Relaxed surfaces of GdRb5Ce2S8 (C2/m)

Miller indices refer to the conventional cell with roughly a = 14.7 Å, b = 25.3 Å, c = 8.0 Å, beta = 107.9°. A slab's termination, or an adsorbate's site, needn't be the most stable one. Unless it was free, the lattice is the bulk crystal's, which may come from another functional.

A (261) slab (24 Ce, 12 Gd, 60 Rb and 96 S atoms, net moment 28 μB), relaxed in r2SCAN+rVV10:
192
Lattice="19.8995 0 0 9.1592 23.017 0 0 0 25.8749" pbc="T T F"
Rb 10.935 3.947 7.876
Rb 15.505 15.473 7.91
Rb 25.476 15.479 7.908
S 8.091 5.368 8.019
S 19.773 10.23 8.045
S 9.757 10.452 7.97
S 14.953 12.274 7.995
S 24.766 12.338 7.993
S 12.654 17.062 8.02
Rb 9.448 17.415 8.03
Rb 14.904 5.777 8.127
Rb 5.016 5.946 8.055
Rb 13.103 9.683 8.098
Rb 11.479 13.46 8.148
Rb 21.599 13.578 8.129
S 14.305 22.074 8.098
S 20.195 1.343 8.194
Rb 16.898 1.975 8.207
Rb 6.994 2.179 8.227
S 18.432 5.051 8.162
Rb 23.215 9.549 8.203
S 22.64 17.024 8.152
Rb 19.445 17.485 8.194
S 21.198 20.474 8.225
Rb 17.774 21.271 8.151
S 10.227 0.899 8.277
S 11.145 20.638 8.347
Rb 27.772 21.365 8.291
S 16.64 8.768 8.363
S 6.56 8.942 8.431
Ce 19.081 7.642 8.502
Gd 9.058 7.735 8.539
Ce 7.306 11.51 8.499
Ce 17.32 11.479 8.543
Ce 23.607 19.397 8.543
Ce 2.746 0.2 8.579
S 3.565 2.837 8.625
S 21.644 6.613 8.635
Ce 13.648 19.372 8.561
Gd 12.657 0.106 8.688
S 13.825 2.612 8.748
Gd 20.915 3.915 8.718
S 11.772 6.943 8.713
S 18.408 13.997 8.654
S 8.398 14.088 8.668
S 16.229 18.551 8.651
S 26.2 18.577 8.66
S 24.501 22.031 8.692
S 19.229 7.534 11.111
S 2.662 0.332 11.174
S 9.319 7.548 11.196
S 17.196 11.837 11.17
S 7.208 11.877 11.169
Rb 23.996 12.545 11.234
Rb 14.041 12.554 11.234
S 8.979 17.139 11.238
S 13.802 19.122 11.186
S 23.805 19.435 11.247
Rb 7.826 4.794 11.297
S 14.422 5.5 11.327
S 4.401 5.586 11.326
Rb 10.12 10.591 11.251
Rb 20.143 10.611 11.303
Ce 18.225 14.457 11.341
S 15.775 15.527 11.272
S 25.69 15.663 11.309
Rb 12.349 16.343 11.298
Rb 22.404 16.413 11.338
S 12.881 0.141 11.362
Rb 9.539 1.02 11.407
Ce 13.66 2.883 11.404
S 11.226 4.02 11.446
S 20.993 4.018 11.359
Rb 17.668 4.706 11.431
Ce 11.88 6.7 11.352
Ce 8.281 14.412 11.353
Gd 16.445 18.24 11.378
Ce 26.43 18.273 11.393
Rb 20.571 20.095 11.408
Rb 14.757 22.124 11.365
Rb 19.458 0.992 11.461
Gd 3.781 2.9 11.515
Ce 21.905 6.713 11.494
Rb 6.13 8.539 11.541
Rb 16.038 8.515 11.527
Rb 10.563 20.123 11.488
Gd 24.656 22.098 11.475
S 10.901 13.61 11.638
S 19.045 17.102 11.567
S 27.216 20.991 11.627
S 16.267 1.753 11.69
S 22.899 9.192 11.709
S 12.983 9.268 11.716
S 20.813 13.658 11.707
S 6.348 2.089 11.771
S 17.539 20.757 11.805
S 8.355 14.145 14.103
S 26.223 18.494 14.07
S 3.802 2.624 14.237
S 13.79 2.576 14.168
S 11.704 7.042 14.165
S 21.62 6.966 14.159
S 18.336 14.481 14.185
S 16.546 18.26 14.248
Rb 8.573 7.695 14.334
Rb 18.565 7.719 14.348
S 24.717 22.149 14.308
Ce 12.698 9.522 14.381
Rb 16.935 11.528 14.444
S 23.377 12.214 14.429
Gd 10.922 13.334 14.36
Rb 15.145 15.243 14.414
Gd 19.106 17.153 14.4
Rb 13.3 19.128 14.387
Ce 6.423 1.822 14.521
Ce 16.378 1.777 14.533
Ce 22.723 9.534 14.523
S 10.302 10.648 14.549
S 20.181 10.734 14.548
S 13.61 12.217 14.516
Ce 20.942 13.352 14.471
Rb 25.064 15.214 14.468
S 21.721 16.093 14.512
Rb 9.105 17.128 14.51
Rb 23.191 19.156 14.467
Ce 17.331 20.979 14.482
Gd 27.317 21.011 14.497
Rb 21.358 22.838 14.536
S 8.913 0.572 14.566
S 18.828 0.707 14.603
Rb 10.607 3.689 14.64
Rb 20.562 3.681 14.641
Rb 4.583 5.643 14.624
Rb 14.46 5.623 14.572
Rb 6.877 11.441 14.578
S 19.957 19.816 14.628
S 14.884 22.112 14.637
Rb 11.513 22.908 14.576
S 7.496 4.358 14.706
S 17.406 4.397 14.705
S 5.384 8.687 14.679
S 12.042 15.902 14.7
S 10.061 20.129 14.689
S 15.374 8.7 14.763
S 20.777 13.622 17.127
S 6.305 2.146 17.207
S 16.195 2.238 17.221
S 22.831 9.291 17.162
S 12.959 9.621 17.239
Gd 13.687 12.32 17.157
S 11.138 13.397 17.25
Gd 21.946 16.128 17.187
S 19.261 17.22 17.183
S 17.562 20.674 17.214
S 27.533 20.7 17.224
Ce 17.283 4.755 17.332
Gd 5.646 8.499 17.336
Ce 11.957 16.035 17.296
Ce 10.214 19.879 17.314
Ce 20.155 19.854 17.332
Ce 7.397 4.724 17.376
S 8.143 7.292 17.444
Ce 15.522 8.592 17.372
S 17.962 7.466 17.512
S 12.718 18.613 17.528
Rb 7.709 14.056 17.648
S 24.376 15.335 17.598
Rb 15.99 17.887 17.584
Rb 13.004 2.656 17.746
Rb 3.224 2.774 17.727
Rb 11.388 6.686 17.672
Rb 19.699 10.457 17.748
S 16.171 11.183 17.713
Rb 17.705 14.259 17.668
S 14.408 14.891 17.681
Rb 25.988 17.98 17.724
S 22.564 18.777 17.65
Rb 24.317 21.766 17.681
S 21.122 22.227 17.723
S 14.83 6.004 17.83
Rb 21.5 6.552 17.777
Rb 9.688 10.288 17.819
S 9.557 17.177 17.777
Rb 14.414 21.836 17.845
S 9.837 3.897 17.882
S 19.65 3.96 17.879
S 4.946 5.782 17.905
S 6.613 10.866 17.856
S 11.208 22.189 17.855
Rb 9.127 0.755 17.967
Rb 19.098 0.761 17.965
Rb 23.668 12.287 17.998

A (20-1) slab (12 Ce, 6 Gd, 30 Rb and 48 S atoms, net moment 14 μB), relaxed in r2SCAN+rVV10 with the first 48 atoms held:
96
Lattice="15.5479 0 0 -5.1053 14.6858 0 0 0 25.875" pbc="T T F"
S 9.829 9.687 10.962
S 5.922 12.465 10.962
S 4.253 2.39 11.122
S 0.861 4.802 11.122
Rb 9.275 13.044 11.239
Rb 10.908 0.953 11.332
S 10.809 4.296 11.294
Rb -2.681 10.617 11.332
S 0.509 11.62 11.294
Gd 1.46 2.053 11.358
Rb 7.56 3.153 11.385
Gd 13.574 4.495 11.358
Ce 10.139 6.938 11.358
S 12.854 7.172 11.422
Rb 0.496 8.176 11.385
Rb 6.681 9.396 11.358
Ce 3.224 11.855 11.358
Gd -0.211 14.297 11.358
S 2.554 14.496 11.422
Rb 4.087 5.748 11.477
S 14.215 1.716 11.594
S -3.047 13.99 11.594
S 7.44 6.327 11.755
S 3.534 9.105 11.755
S 13.849 4.345 14.12
S 9.888 7.19 14.128
S 3.545 11.701 14.128
S -0.443 14.508 14.12
S 1.384 1.946 14.155
S 9.759 13.724 14.343
Rb 8.084 0.435 14.443
Ce 14.124 1.686 14.397
Rb 4.522 2.967 14.443
Rb 10.694 4.106 14.443
Rb 1.318 5.245 14.443
Rb -2.244 7.778 14.443
Rb 9.687 10.35 14.443
Rb 0.367 11.449 14.443
Rb 6.595 12.549 14.443
Ce -3.045 13.894 14.397
Ce 7.264 6.527 14.49
Ce 3.78 9.005 14.49
S 6.524 9.175 14.543
S 4.456 6.267 14.731
S 11.5 1.022 14.759
S 7.539 3.867 14.767
S 1.177 8.391 14.767
S -2.81 11.198 14.759
Rb 7.789 0.025 7.964
S 10.975 0.156 7.955
Rb -2.534 7.365 7.964
S 6.87 9.662 7.984
S -3.456 10.418 7.955
Rb 13.978 1.152 8.138
Rb 10.41 3.712 8.091
Rb 0.088 11.051 8.091
S 8.876 12.482 8.131
Rb -3.502 13.582 8.138
S 6.845 3.087 8.154
S 3.623 5.096 8.208
Rb 6.803 6.284 8.233
S 0.668 7.479 8.154
Rb 3.702 8.489 8.233
Ce 9.603 9.852 8.355
Ce 6.153 12.305 8.355
Ce 4.369 2.485 8.482
Ce 0.913 4.943 8.482
S 1.566 2.202 8.569
S 13.87 4.324 8.574
S 9.852 7.127 8.627
S 3.497 11.646 8.627
S -0.47 14.521 8.574
S 13.873 1.835 17.103
S -2.822 13.706 17.103
S 7.166 6.461 17.278
S 3.75 8.891 17.278
Ce 11.13 1.242 17.383
Gd 7.708 3.673 17.384
Gd 4.335 6.097 17.394
Gd 0.938 8.487 17.384
Ce -2.481 10.921 17.383
Rb 5.267 0.014 17.645
S 8.4 1.027 17.556
Rb -1.717 4.979 17.645
Rb 10.466 7.203 17.648
S -1.788 8.272 17.556
Rb 3.367 12.25 17.648
Rb 1.741 2.448 17.654
S 4.994 3.497 17.774
S 10.463 3.866 17.788
S 1.663 5.866 17.774
Rb 7.009 9.857 17.794
S 10.566 10.412 17.8
S 0.216 11.152 17.788
S 6.365 13.399 17.8
Rb 9.582 13.475 17.848

A (110) slab (6 Ce, 3 Gd, 15 Rb and 24 S atoms, net moment 7 μB), relaxed in r2SCAN+rVV10 with the first 18 atoms held:
48
Lattice="7.966 0 0 2.2671 14.4658 0 0 0 28.1258" pbc="T T F"
Gd 8.517 10.425 12.03
Ce 7.41 3.197 12.073
S 7.352 12.937 12.16
S 6.434 5.831 12.424
Rb 4.534 8.455 13.115
Rb 3.374 1.29 13.162
S 1.566 4.132 13.652
S 2.714 10.981 13.685
Gd 8.517 6.733 14.063
Rb 9.651 13.966 14.063
S 6.354 2.486 14.441
S 7.502 9.335 14.474
Rb 4.534 5.012 15.011
Rb 5.694 12.177 14.964
S 2.634 7.636 15.702
S 1.717 0.53 15.966
Gd 0.551 3.042 16.096
Ce 1.658 10.27 16.052
Rb 7.253 10.757 7.758
S 6.604 13.755 8.41
S 5.465 6.556 8.485
Rb 2.525 1.939 8.766
Rb 3.48 8.923 9.147
S 9.594 11.613 9.756
S 8.472 4.456 9.89
Ce 7.328 6.863 10.133
Ce 8.466 14.118 10.12
S 6.396 9.407 10.593
S 5.289 2.179 10.718
Rb 4.535 12.396 10.804
Rb 3.53 5.056 10.86
S 0.534 0.807 11.217
S 1.579 7.78 11.645
S 7.516 5.705 16.5
S 8.441 12.619 16.925
Rb 5.613 8.391 17.099
S 3.764 11.245 17.346
S 2.683 4.109 17.556
Rb 4.222 1.074 17.884
Ce 1.776 6.569 17.997
Ce 2.712 13.864 17.978
S 7.324 1.823 18.254
S 8.565 9.019 18.313
Rb 5.589 4.566 19.147
Rb 6.496 11.522 19.244
S 3.725 7.209 19.519
S 4.109 13.527 20.059
Rb 2.846 10.237 20.313

A (11-1) slab (12 Ce, 6 Gd, 30 Rb and 48 S atoms, net moment 14 μB), relaxed in r2SCAN+rVV10 with the first 42 atoms held:
96
Lattice="14.3731 0 0 -6.2355 13.2483 0 0 0 30.6972" pbc="T T F"
Rb 6.236 0.685 12.203
Rb 3.196 7.412 12.226
S 0.615 5.184 12.724
S -2.564 11.796 12.709
S 11.611 0.686 12.83
Ce -4.102 9.52 12.841
Gd -0.951 2.901 12.88
S 8.338 7.653 12.911
Rb 6.236 4.93 13.499
Rb 3.143 11.52 13.613
S 8.506 11.398 14.011
Ce 2.133 0.361 14.089
S 4.151 2.201 14.068
Ce -0.951 6.932 14.11
S 1.081 8.851 14.145
S 11.856 4.708 14.283
Rb 9.432 2.453 14.757
Rb 6.236 9.11 14.775
S 0.201 1.871 15.19
S -2.983 8.544 15.153
Rb 2.167 4.366 15.349
Rb -0.951 10.99 15.349
S 7.316 0.188 15.545
S 4.133 6.861 15.507
Rb 9.275 6.278 15.941
Rb 6.236 12.87 15.922
S 6.85 4.024 16.414
Ce 5.285 1.799 16.587
S 0.183 6.53 16.629
Ce 2.2 8.37 16.608
S -2.983 13.128 16.552
S 3.965 10.582 16.686
Rb 9.328 10.46 17.084
Rb 12.471 3.802 17.198
S 10.368 1.078 17.786
Gd 5.285 5.83 17.818
S 7.096 8.046 17.867
Ce 2.2 12.459 17.856
S 3.719 3.548 17.973
S 0.662 10.184 17.988
Rb 1.137 1.32 18.471
Rb -1.902 8.046 18.494
Rb 12.193 2.138 7.353
Rb 9.004 9.118 7.41
Rb 4.27 6.576 7.772
S 5.952 9.197 8.18
S 9.181 2.46 8.331
S 8.431 6.319 8.789
S 5.199 2.379 9.12
S 2.282 8.688 9.287
S 5.801 12.8 9.299
Ce 7.221 3.953 9.446
Ce 4.115 10.58 9.457
Rb -3.224 12.946 9.737
Rb -0.31 6.202 9.844
S 12.381 3.24 10.337
Ce 10.315 1.425 10.511
Gd 7.117 8.052 10.471
S 9.007 10.295 10.455
S 5.505 5.828 10.605
S 2.485 12.424 10.559
Rb 3.084 3.559 11.225
Rb 0.118 10.235 11.192
Rb 10.364 5.547 11.379
Gd 7.238 12.165 11.597
S 0.886 1.056 11.711
S 8.374 3.017 11.689
S 5.404 9.975 11.725
S -2.055 8.03 11.829
S 6.37 0.667 18.858
S 7.087 12.035 18.928
S 10.311 5.707 19.043
S 3.452 7.693 19.066
Gd 5.271 9.878 19.07
Rb 8.326 3.157 19.273
Rb -2.028 11.662 19.33
Rb 1.204 5.196 19.537
S -1.153 2.985 20.109
Gd 11.639 0.749 20.239
S -4.381 9.478 20.2
S 3.481 11.705 20.248
S 6.33 5.412 20.323
Ce 8.342 7.256 20.253
Rb 4.554 2.379 20.895
Rb 1.29 9.242 20.901
Ce 8.347 11.461 21.224
Ce 11.525 4.761 21.253
S 6.648 9.201 21.37
S -4.006 13.058 21.351
S -0.966 6.676 21.508
S 10.218 2.463 21.798
Rb 4.552 7.043 22.194
S 9.553 6.224 22.4
S 6.572 12.868 22.456
Rb -2.972 8.68 22.989
Rb 3.584 13.004 23.348
